Relaxed structures: Pmc21 AlInN2(100) [wurtzite (11-20)] on P-3m1 Pr2O2S(01-11)

3 cells of AlInN2(100) on 3 of Pr2O2S(01-11), with [01-1] along [1-213]; the film is strained by +1.0% and −1.6% in the plane and +0.3% along its normal. The learned potential PET-MAD placed the film on the substrate, for up to three pairs of terminations. DFT then relaxed up to 6 Å on each side of the interface, with the rest of the substrate held and the rest of the film rigid, and the same atoms of each slab alone.

The interface (36 Al, 36 In, 72 N, 36 O, 36 Pr and 18 S atoms), relaxed in r2SCAN+rVV10:
234
Lattice="-1.9985 7.6879 0 -11.9907 0 0 0 0 50.4" pbc="T T F"
O -11.994 3.482 6.781
O -7.997 3.482 6.781
O -4 3.482 6.781
Pr -9.997 2.394 7.344
Pr -6 2.394 7.344
Pr -2.003 2.394 7.344
S -11.993 0.071 7.387
S -7.996 0.071 7.387
S -3.999 0.071 7.387
Pr -11.993 5.55 7.763
Pr -7.996 5.55 7.763
Pr -3.999 5.55 7.763
O -9.993 4.513 8.531
O -5.996 4.513 8.531
O -1.999 4.513 8.531
O -9.994 1.885 9.699
O -5.997 1.885 9.699
O -2 1.885 9.699
Pr -11.993 0.79 10.446
Pr -7.996 0.79 10.446
Pr -3.999 0.79 10.446
S -11.993 6.246 10.641
S -7.996 6.246 10.641
S -3.999 6.246 10.641
Pr -9.993 4.01 10.838
Pr -5.996 4.01 10.838
Pr -1.999 4.01 10.838
O -11.991 2.922 11.582
O -7.994 2.922 11.582
O -3.997 2.922 11.582
O -11.991 0.299 12.844
O -7.994 0.299 12.844
O -3.997 0.299 12.844
Pr -11.991 6.911 13.594
Pr -7.994 6.911 13.594
Pr -3.997 6.911 13.594
S -9.992 4.675 13.759
S -5.995 4.675 13.759
S -1.998 4.675 13.759
Pr -11.991 2.439 13.923
Pr -7.994 2.439 13.923
Pr -3.997 2.439 13.923
O -9.992 1.364 14.673
O -5.995 1.364 14.673
O -1.998 1.364 14.673
O -11.991 6.429 15.935
O -7.994 6.429 15.935
O -3.997 6.429 15.935
Pr -9.992 5.353 16.685
Pr -5.995 5.353 16.685
Pr -1.998 5.353 16.685
S -11.991 3.117 16.849
S -7.994 3.117 16.849
S -3.997 3.117 16.849
Pr -9.992 0.881 17.014
Pr -5.995 0.881 17.014
Pr -1.998 0.881 17.014
O -9.992 7.493 17.764
O -5.995 7.493 17.764
O -1.998 7.493 17.764
O -9.985 4.859 19.03
O -6.017 4.876 19.004
O -1.976 4.884 19.037
Pr -11.995 3.803 19.803
Pr -7.971 3.769 19.78
Pr -4 3.817 19.752
S -9.967 1.529 19.934
S -5.994 1.543 19.977
S -2.02 1.611 19.979
Pr -9.982 6.959 20.113
Pr -1.974 7.037 20.134
Pr -6.027 7.053 20.064
O -4.033 6.027 20.711
O -11.968 5.911 20.924
O -7.96 5.915 20.878
O -7.927 3.176 22.068
O -4.006 3.421 22.09
O -11.901 3.309 22.155
Pr -9.987 1.972 22.822
S -0.202 0.224 23.02
Pr -6.003 2.211 22.97
Pr -2.084 2.474 22.971
Pr -4.036 5.668 23.047
S -9.955 7.425 23.108
Pr -7.906 5.309 23.23
S -4.008 0.191 23.3
Pr -11.758 5.235 23.342
O -1.947 4.948 23.809
O -5.89 4.284 24.005
O -9.576 3.981 24.112
N -9.764 1.246 25.333
N -6.613 1.265 25.343
Al -8.19 0.295 25.451
N -2.662 3.121 25.455
N -11.722 3.671 25.515
N -4.119 5.921 25.491
N -7.274 6.078 25.504
Al -5.123 0.197 25.605
Al -9.966 3.076 25.631
Al -5.731 5.048 25.633
Al -2.505 5.027 25.562
Al -1.052 2.591 26.027
In -10.97 0.335 26.899
N -10.308 6.759 26.994
In -4.28 7.389 26.999
In -7.092 2.453 27.057
In -3.889 2.798 27.125
In -11.664 5.059 27.137
In -8.472 5.55 27.107
N -1.636 5.905 27.064
N -4.226 0.696 27.169
N -9.017 3.48 27.195
N -5.67 4.014 27.209
N -0.882 1.32 27.288
N -9.938 0.958 28.719
N -6.845 1.089 28.721
N -2.585 3.494 28.72
Al -5.14 0.261 28.778
Al -1.008 2.46 28.83
Al -9.837 2.843 28.789
N -11.537 3.643 28.751
Al -5.685 5.056 28.796
Al -2.49 5.389 28.755
N -7.266 6.083 28.784
N -4.187 6.173 28.77
Al -10.344 7.662 28.754
In -11.111 0.342 30.412
N -4.308 0.798 30.412
N -0.979 1.482 30.411
In -7.03 2.389 30.412
In -3.783 2.905 30.412
N -8.971 3.361 30.412
N -5.642 4.045 30.411
In -11.693 4.951 30.412
In -8.446 5.468 30.412
N -1.643 5.924 30.412
N -10.305 6.608 30.411
In -4.365 7.514 30.412
Al -5.157 0.275 32.062
N -9.927 0.96 32.061
N -6.866 1.055 32.062
Al -1.027 2.485 32.061
Al -9.82 2.837 32.062
N -2.599 3.523 32.061
N -11.529 3.617 32.062
Al -5.69 5.048 32.061
Al -2.493 5.4 32.062
N -7.263 6.086 32.061
N -4.202 6.18 32.062
Al -10.353 7.611 32.061
In -11.111 0.342 33.711
N -4.308 0.798 33.711
N -0.979 1.482 33.71
In -7.03 2.389 33.711
In -3.783 2.905 33.711
N -8.971 3.361 33.711
N -5.642 4.045 33.71
In -11.693 4.951 33.711
In -8.446 5.468 33.711
N -1.643 5.924 33.711
N -10.305 6.608 33.71
In -4.365 7.514 33.711
Al -5.157 0.275 35.36
N -9.927 0.96 35.36
N -6.866 1.055 35.36
Al -1.027 2.485 35.36
Al -9.82 2.837 35.36
N -2.599 3.523 35.36
N -11.529 3.617 35.36
Al -5.69 5.048 35.36
Al -2.493 5.4 35.36
N -7.263 6.086 35.36
N -4.202 6.18 35.36
Al -10.353 7.611 35.36
In -11.111 0.342 37.009
N -4.308 0.798 37.01
N -0.979 1.482 37.009
In -7.03 2.389 37.01
In -3.783 2.905 37.009
N -8.971 3.361 37.01
N -5.642 4.045 37.009
In -11.693 4.951 37.01
In -8.446 5.468 37.009
N -1.643 5.924 37.01
N -10.305 6.608 37.009
In -4.365 7.514 37.01
Al -5.157 0.275 38.659
N -9.927 0.96 38.658
N -6.866 1.055 38.659
Al -1.027 2.485 38.658
Al -9.82 2.837 38.659
N -2.599 3.523 38.658
N -11.529 3.617 38.659
Al -5.69 5.048 38.658
Al -2.493 5.4 38.659
N -7.263 6.086 38.658
N -4.202 6.18 38.659
Al -10.353 7.611 38.658
In -11.108 0.338 40.301
N -4.319 0.803 40.296
N -0.981 1.475 40.29
In -7.039 2.389 40.297
In -3.78 2.901 40.301
N -8.982 3.366 40.296
N -5.644 4.037 40.29
In -11.702 4.952 40.297
In -8.443 5.463 40.301
N -1.654 5.929 40.296
N -10.307 6.6 40.29
In -4.374 7.514 40.297
Al -5.145 0.275 41.965
N -9.897 0.955 41.978
N -6.858 1.047 41.979
Al -1.007 2.46 41.96
Al -9.808 2.837 41.965
N -2.569 3.517 41.978
N -11.521 3.609 41.979
Al -5.67 5.023 41.96
Al -2.48 5.4 41.965
N -7.232 6.08 41.978
N -4.194 6.172 41.979
Al -10.333 7.586 41.96
In -11.205 0.286 43.497
N -4.279 0.804 43.539
N -0.939 1.421 43.52
In -7.069 2.508 43.493
In -3.877 2.849 43.497
N -8.942 3.366 43.539
N -5.601 3.984 43.52
In -11.732 5.071 43.493
In -8.54 5.412 43.497
N -1.615 5.929 43.539
N -10.265 6.546 43.52
In -4.404 7.634 43.493

The strained slab of Pmc21 AlInN2(100) [wurtzite (11-20)] alone (36 Al, 36 In and 72 N atoms), relaxed in r2SCAN+rVV10:
144
Lattice="-1.9985 7.6879 0 -11.9907 0 0 0 0 32" pbc="T T F"
N -9.875 0.92 6.948
N -6.79 1.048 6.933
N -2.547 3.482 6.948
N -11.453 3.611 6.933
N -7.21 6.045 6.948
N -4.125 6.173 6.933
Al -8.301 0.147 7.254
Al -5.31 0.118 7.26
Al -9.973 2.681 7.26
Al -0.974 2.71 7.254
Al -2.645 5.244 7.26
Al -5.637 5.273 7.254
In -6.992 2.411 8.543
In -11.655 4.973 8.543
In -4.328 7.536 8.543
In -11.098 0.3 8.552
In -3.771 2.863 8.552
In -8.434 5.425 8.552
N -4.282 0.787 8.672
N -0.944 1.474 8.665
N -8.946 3.349 8.672
N -5.607 4.036 8.665
N -1.618 5.912 8.672
N -10.271 6.599 8.665
Al -5.157 0.264 10.307
N -9.928 0.945 10.262
N -6.851 1.081 10.257
Al -1.009 2.498 10.304
Al -9.82 2.826 10.307
N -2.6 3.508 10.262
N -11.514 3.644 10.257
Al -5.672 5.061 10.304
Al -2.493 5.389 10.307
N -7.263 6.07 10.262
N -4.186 6.206 10.257
Al -10.335 7.623 10.304
In -11.108 0.344 11.926
N -4.305 0.8 11.926
N -0.976 1.484 11.925
In -7.027 2.39 11.926
In -3.78 2.907 11.926
N -8.968 3.363 11.926
N -5.639 4.047 11.925
In -11.69 4.953 11.926
In -8.443 5.47 11.926
N -1.64 5.926 11.926
N -10.302 6.609 11.925
In -4.362 7.516 11.926
Al -5.154 0.277 13.575
N -9.924 0.962 13.575
N -6.863 1.057 13.575
Al -1.024 2.487 13.575
Al -9.817 2.839 13.575
N -2.596 3.525 13.575
N -11.526 3.619 13.575
Al -5.687 5.05 13.575
Al -2.489 5.402 13.575
N -7.259 6.088 13.575
N -4.198 6.182 13.575
Al -10.35 7.612 13.575
In -11.108 0.344 15.225
N -4.305 0.8 15.225
N -0.976 1.484 15.224
In -7.027 2.39 15.225
In -3.78 2.907 15.225
N -8.968 3.363 15.225
N -5.639 4.047 15.224
In -11.69 4.953 15.225
In -8.443 5.47 15.225
N -1.64 5.926 15.225
N -10.302 6.609 15.224
In -4.362 7.516 15.225
Al -5.154 0.277 16.874
N -9.924 0.962 16.874
N -6.863 1.057 16.874
Al -1.024 2.487 16.874
Al -9.817 2.839 16.874
N -2.596 3.525 16.874
N -11.526 3.619 16.874
Al -5.687 5.05 16.874
Al -2.489 5.402 16.874
N -7.259 6.088 16.874
N -4.198 6.182 16.874
Al -10.35 7.612 16.874
In -11.108 0.344 18.523
N -4.305 0.8 18.523
N -0.976 1.484 18.522
In -7.027 2.39 18.523
In -3.78 2.907 18.523
N -8.968 3.363 18.523
N -5.639 4.047 18.522
In -11.69 4.953 18.523
In -8.443 5.47 18.523
N -1.64 5.926 18.523
N -10.302 6.609 18.522
In -4.362 7.516 18.523
Al -5.154 0.277 20.172
N -9.924 0.962 20.172
N -6.863 1.057 20.172
Al -1.024 2.487 20.172
Al -9.817 2.839 20.172
N -2.596 3.525 20.172
N -11.526 3.619 20.172
Al -5.687 5.05 20.172
Al -2.489 5.402 20.172
N -7.259 6.088 20.172
N -4.198 6.182 20.172
Al -10.35 7.612 20.172
In -11.104 0.34 21.815
N -4.315 0.805 21.81
N -0.977 1.477 21.804
In -7.035 2.391 21.811
In -3.777 2.903 21.815
N -8.978 3.368 21.81
N -5.64 4.039 21.804
In -11.698 4.954 21.811
In -8.44 5.465 21.815
N -1.651 5.93 21.81
N -10.303 6.602 21.804
In -4.371 7.516 21.811
Al -5.142 0.277 23.479
N -9.894 0.957 23.491
N -6.855 1.048 23.492
Al -1.004 2.462 23.474
Al -9.805 2.839 23.479
N -2.566 3.519 23.491
N -11.518 3.611 23.492
Al -5.667 5.025 23.474
Al -2.477 5.402 23.479
N -7.229 6.082 23.491
N -4.19 6.174 23.492
Al -10.33 7.588 23.474
In -11.202 0.288 25.011
N -0.935 1.423 25.034
In -7.066 2.51 25.006
In -3.874 2.851 25.011
N -5.598 3.986 25.034
In -11.729 5.073 25.006
In -8.537 5.413 25.011
N -10.261 6.548 25.034
In -4.401 7.636 25.006
N -4.276 0.806 25.053
N -8.939 3.368 25.053
N -1.611 5.931 25.053

The interface (36 Al, 36 In, 72 N, 36 O, 36 Pr and 18 S atoms), relaxed in r2SCAN+rVV10:
234
Lattice="-1.9985 7.6879 0 -11.9907 0 0 0 0 50.4" pbc="T T F"
O -11.994 3.482 6.677
O -7.997 3.482 6.677
O -4 3.482 6.677
Pr -9.997 2.394 7.24
Pr -6 2.394 7.24
Pr -2.003 2.394 7.24
S -11.993 0.071 7.282
S -7.996 0.071 7.282
S -3.999 0.071 7.282
Pr -11.993 5.55 7.659
Pr -7.996 5.55 7.659
Pr -3.999 5.55 7.659
O -9.993 4.513 8.427
O -5.996 4.513 8.427
O -1.999 4.513 8.427
O -9.994 1.885 9.594
O -5.997 1.885 9.594
O -2 1.885 9.594
Pr -11.993 0.79 10.342
Pr -7.996 0.79 10.342
Pr -3.999 0.79 10.342
S -11.993 6.246 10.537
S -7.996 6.246 10.537
S -3.999 6.246 10.537
Pr -9.993 4.01 10.733
Pr -5.996 4.01 10.733
Pr -1.999 4.01 10.733
O -11.991 2.922 11.478
O -7.994 2.922 11.478
O -3.997 2.922 11.478
O -11.991 0.299 12.74
O -7.994 0.299 12.74
O -3.997 0.299 12.74
Pr -11.991 6.911 13.49
Pr -7.994 6.911 13.49
Pr -3.997 6.911 13.49
S -9.992 4.675 13.655
S -5.995 4.675 13.655
S -1.998 4.675 13.655
Pr -11.991 2.439 13.819
Pr -7.994 2.439 13.819
Pr -3.997 2.439 13.819
O -9.992 1.364 14.569
O -5.995 1.364 14.569
O -1.998 1.364 14.569
O -11.991 6.429 15.831
O -7.994 6.429 15.831
O -3.997 6.429 15.831
Pr -9.992 5.353 16.581
Pr -5.995 5.353 16.581
Pr -1.998 5.353 16.581
S -11.991 3.117 16.745
S -7.994 3.117 16.745
S -3.997 3.117 16.745
Pr -9.992 0.881 16.91
Pr -5.995 0.881 16.91
Pr -1.998 0.881 16.91
O -9.992 7.493 17.66
O -5.995 7.493 17.66
O -1.998 7.493 17.66
O -9.989 4.853 18.921
O -6.002 4.883 18.907
O -1.997 4.899 18.935
Pr -12.003 3.823 19.702
Pr -7.967 3.771 19.671
Pr -4.016 3.82 19.671
S -9.987 1.539 19.821
S -5.996 1.541 19.859
S -2.013 1.614 19.896
Pr -9.974 6.96 20
Pr -6.028 7.042 19.975
Pr -1.978 7.023 20.021
O -4.013 6.037 20.692
O -11.979 5.947 20.8
O -7.972 5.902 20.76
O -7.931 3.171 21.946
O -11.89 3.283 22.024
O -4.082 3.409 21.974
Pr -10 1.984 22.646
Pr -2.157 2.519 22.833
S -4.068 0.153 22.944
Pr -6.041 2.233 22.889
S -9.965 7.499 22.938
Pr -4.011 5.702 23.015
Pr -7.931 5.325 23.136
S -0.284 0.34 23.184
Pr -11.668 5.193 23.275
O -1.923 4.828 23.406
O -5.922 4.414 23.721
O -9.665 3.928 23.868
N -6.937 1.754 25.421
N -3.203 3.203 25.431
In -12.077 1.899 25.528
In -8.857 2.717 25.549
In -9.529 7.38 25.519
In -6.189 7.449 25.503
N -10.161 1.049 25.602
N -11.945 4.054 25.589
In -5.025 4.318 25.636
In -1.913 4.876 25.625
N -7.818 6.078 25.601
N -4.355 6.356 25.607
N -1.449 1.292 27.05
N -10.769 6.514 27.031
N -4.525 1.181 27.086
Al -3.037 2.313 27.079
Al -10.952 4.627 27.1
N -1.795 6.412 27.084
Al -3.537 7.094 27.12
Al -12.303 7.588 27.091
Al -6.214 2.038 27.156
N -9.223 3.929 27.19
Al -7.746 5.059 27.195
N -6.234 3.914 27.255
N -3.057 3.372 28.741
N -10.401 0.837 28.796
N -7.076 1.496 28.781
In -12.276 1.967 28.753
In -9.018 2.501 28.767
N -11.734 4.08 28.792
In -4.912 4.537 28.803
In -1.663 5.064 28.775
N -7.744 6.004 28.846
N -4.378 6.629 28.799
In -9.616 7.09 28.767
In -6.324 7.604 28.791
N -4.516 1.26 30.429
N -1.456 1.355 30.428
Al -6.226 2.04 30.429
Al -3.028 2.393 30.428
N -9.18 3.823 30.429
N -6.119 3.917 30.428
Al -10.889 4.603 30.429
Al -7.691 4.955 30.428
N -1.852 6.386 30.429
N -10.782 6.48 30.428
Al -3.561 7.166 30.429
Al -12.354 7.518 30.428
N -10.404 0.833 32.077
N -7.075 1.517 32.078
In -12.263 1.973 32.078
In -9.016 2.489 32.078
N -3.076 3.396 32.077
N -11.738 4.079 32.078
In -4.935 4.535 32.078
In -1.688 5.052 32.078
N -7.739 5.958 32.077
N -4.41 6.642 32.078
In -9.598 7.098 32.078
In -6.351 7.615 32.078
N -4.516 1.26 33.727
N -1.456 1.355 33.727
Al -6.226 2.04 33.727
Al -3.028 2.393 33.727
N -9.18 3.823 33.727
N -6.119 3.917 33.727
Al -10.889 4.603 33.727
Al -7.691 4.955 33.727
N -1.852 6.386 33.727
N -10.782 6.48 33.727
Al -3.561 7.166 33.727
Al -12.354 7.518 33.727
N -10.404 0.833 35.376
N -7.075 1.517 35.377
In -12.263 1.973 35.377
In -9.016 2.489 35.377
N -3.076 3.396 35.376
N -11.738 4.079 35.377
In -4.935 4.535 35.377
In -1.688 5.052 35.377
N -7.739 5.958 35.376
N -4.41 6.642 35.377
In -9.598 7.098 35.377
In -6.351 7.615 35.377
N -4.516 1.26 37.026
N -1.456 1.355 37.026
Al -6.226 2.04 37.026
Al -3.028 2.393 37.026
N -9.18 3.823 37.026
N -6.119 3.917 37.026
Al -10.889 4.603 37.026
Al -7.691 4.955 37.026
N -1.852 6.386 37.026
N -10.782 6.48 37.026
Al -3.561 7.166 37.026
Al -12.354 7.518 37.026
N -10.404 0.833 38.675
N -7.075 1.517 38.675
In -12.263 1.973 38.675
In -9.016 2.489 38.675
N -3.076 3.396 38.675
N -11.738 4.079 38.675
In -4.935 4.535 38.675
In -1.688 5.052 38.675
N -7.739 5.958 38.675
N -4.41 6.642 38.675
In -9.598 7.098 38.675
In -6.351 7.615 38.675
N -4.528 1.234 40.342
N -1.45 1.374 40.337
Al -6.224 2.052 40.29
Al -3.042 2.383 40.292
N -9.191 3.797 40.342
N -6.113 3.937 40.337
Al -10.887 4.615 40.29
Al -7.705 4.946 40.292
N -1.863 6.36 40.342
N -10.776 6.5 40.337
Al -3.559 7.177 40.29
Al -12.368 7.509 40.292
N -10.437 0.852 41.932
N -7.105 1.527 41.925
N -3.109 3.415 41.932
N -11.768 4.089 41.925
N -7.772 5.978 41.932
N -4.441 6.652 41.925
In -12.275 2.019 42.046
In -4.947 4.581 42.046
In -9.611 7.144 42.046
In -9.055 2.47 42.055
In -1.727 5.032 42.055
In -6.39 7.595 42.055
Al -6.078 2.201 43.325
Al -3.085 2.173 43.33
Al -7.748 4.735 43.33
Al -10.741 4.764 43.325
Al -12.411 7.298 43.33
Al -3.413 7.327 43.325
N -1.516 1.399 43.639
N -6.179 3.961 43.639
N -10.842 6.524 43.639
N -4.598 1.277 43.653
N -9.261 3.84 43.653
N -1.934 6.402 43.653

The strained slab of Pmc21 AlInN2(100) [wurtzite (11-20)] alone (36 Al, 36 In and 72 N atoms), relaxed in r2SCAN+rVV10:
144
Lattice="-1.9985 7.6879 0 -11.9907 0 0 0 0 32" pbc="T T F"
N -7.119 1.515 6.949
N -11.782 4.078 6.949
N -4.455 6.64 6.949
N -10.446 0.922 6.966
In -12.196 2.032 6.963
In -8.985 2.41 6.969
N -3.118 3.485 6.966
In -4.868 4.595 6.963
In -1.658 4.973 6.968
N -7.781 6.047 6.966
In -9.531 7.158 6.963
In -6.321 7.535 6.969
N -4.537 1.296 8.501
N -1.505 1.373 8.501
Al -6.253 2.054 8.518
Al -3.058 2.441 8.521
N -9.2 3.858 8.501
N -6.168 3.936 8.501
Al -10.916 4.617 8.518
Al -7.721 5.004 8.521
N -1.873 6.421 8.501
N -10.831 6.498 8.501
Al -3.589 7.179 8.518
Al -12.384 7.566 8.521
N -10.413 0.857 10.2
N -7.075 1.529 10.195
In -12.278 1.99 10.171
In -9.016 2.51 10.175
N -3.085 3.42 10.2
N -11.738 4.092 10.195
In -4.951 4.553 10.171
In -1.688 5.073 10.175
N -7.748 5.982 10.2
N -4.41 6.654 10.195
In -9.614 7.116 10.171
In -6.351 7.636 10.175
N -4.527 1.278 11.827
N -1.466 1.372 11.826
Al -6.236 2.058 11.827
Al -3.039 2.41 11.826
N -9.19 3.84 11.827
N -6.129 3.935 11.826
Al -10.899 4.62 11.827
Al -7.702 4.972 11.826
N -1.863 6.403 11.827
N -10.793 6.497 11.826
Al -3.572 7.183 11.827
Al -12.365 7.535 11.826
N -10.415 0.85 13.475
N -7.085 1.534 13.476
In -12.273 1.99 13.476
In -9.027 2.507 13.476
N -3.087 3.413 13.475
N -11.749 4.097 13.476
In -4.946 4.553 13.476
In -1.699 5.069 13.476
N -7.75 5.975 13.475
N -4.421 6.659 13.476
In -9.609 7.115 13.476
In -6.362 7.632 13.476
N -4.527 1.278 15.125
N -1.466 1.372 15.125
Al -6.236 2.058 15.125
Al -3.039 2.41 15.125
N -9.19 3.84 15.125
N -6.129 3.935 15.125
Al -10.899 4.62 15.125
Al -7.702 4.972 15.125
N -1.863 6.403 15.125
N -10.793 6.497 15.125
Al -3.572 7.183 15.125
Al -12.365 7.535 15.125
N -10.415 0.85 16.774
N -7.085 1.534 16.774
In -12.273 1.99 16.774
In -9.027 2.507 16.774
N -3.087 3.413 16.774
N -11.749 4.097 16.774
In -4.946 4.553 16.774
In -1.699 5.069 16.774
N -7.75 5.975 16.774
N -4.421 6.659 16.774
In -9.609 7.115 16.774
In -6.362 7.632 16.774
N -4.527 1.278 18.424
N -1.466 1.372 18.424
Al -6.236 2.058 18.424
Al -3.039 2.41 18.423
N -9.19 3.84 18.424
N -6.129 3.935 18.424
Al -10.899 4.62 18.424
Al -7.702 4.972 18.423
N -1.863 6.403 18.424
N -10.793 6.497 18.424
Al -3.572 7.183 18.424
Al -12.365 7.535 18.423
N -10.415 0.85 20.072
N -7.085 1.534 20.073
In -12.273 1.99 20.073
In -9.027 2.507 20.073
N -3.087 3.413 20.072
N -11.749 4.097 20.073
In -4.946 4.553 20.073
In -1.699 5.069 20.073
N -7.75 5.975 20.072
N -4.421 6.659 20.073
In -9.609 7.115 20.073
In -6.362 7.632 20.073
N -4.538 1.252 21.74
N -1.46 1.392 21.734
Al -6.234 2.069 21.688
Al -3.053 2.401 21.689
N -9.202 3.814 21.74
N -6.123 3.954 21.734
Al -10.897 4.632 21.688
Al -7.716 4.963 21.689
N -1.874 6.377 21.74
N -10.786 6.517 21.734
Al -3.57 7.195 21.688
Al -12.379 7.526 21.689
N -10.447 0.87 23.33
N -7.116 1.544 23.322
N -3.12 3.432 23.33
N -11.779 4.106 23.322
N -7.783 5.995 23.33
N -4.451 6.669 23.322
In -12.286 2.036 23.444
In -4.958 4.599 23.444
In -9.621 7.161 23.444
In -9.065 2.487 23.452
In -1.738 5.05 23.452
In -6.401 7.612 23.452
Al -6.089 2.219 24.723
Al -3.096 2.19 24.728
Al -10.752 4.781 24.723
Al -7.759 4.753 24.728
Al -12.422 7.315 24.728
Al -3.424 7.344 24.723
N -1.526 1.416 25.037
N -6.189 3.978 25.037
N -10.852 6.541 25.037
N -4.609 1.294 25.051
N -9.272 3.857 25.051
N -1.944 6.419 25.051
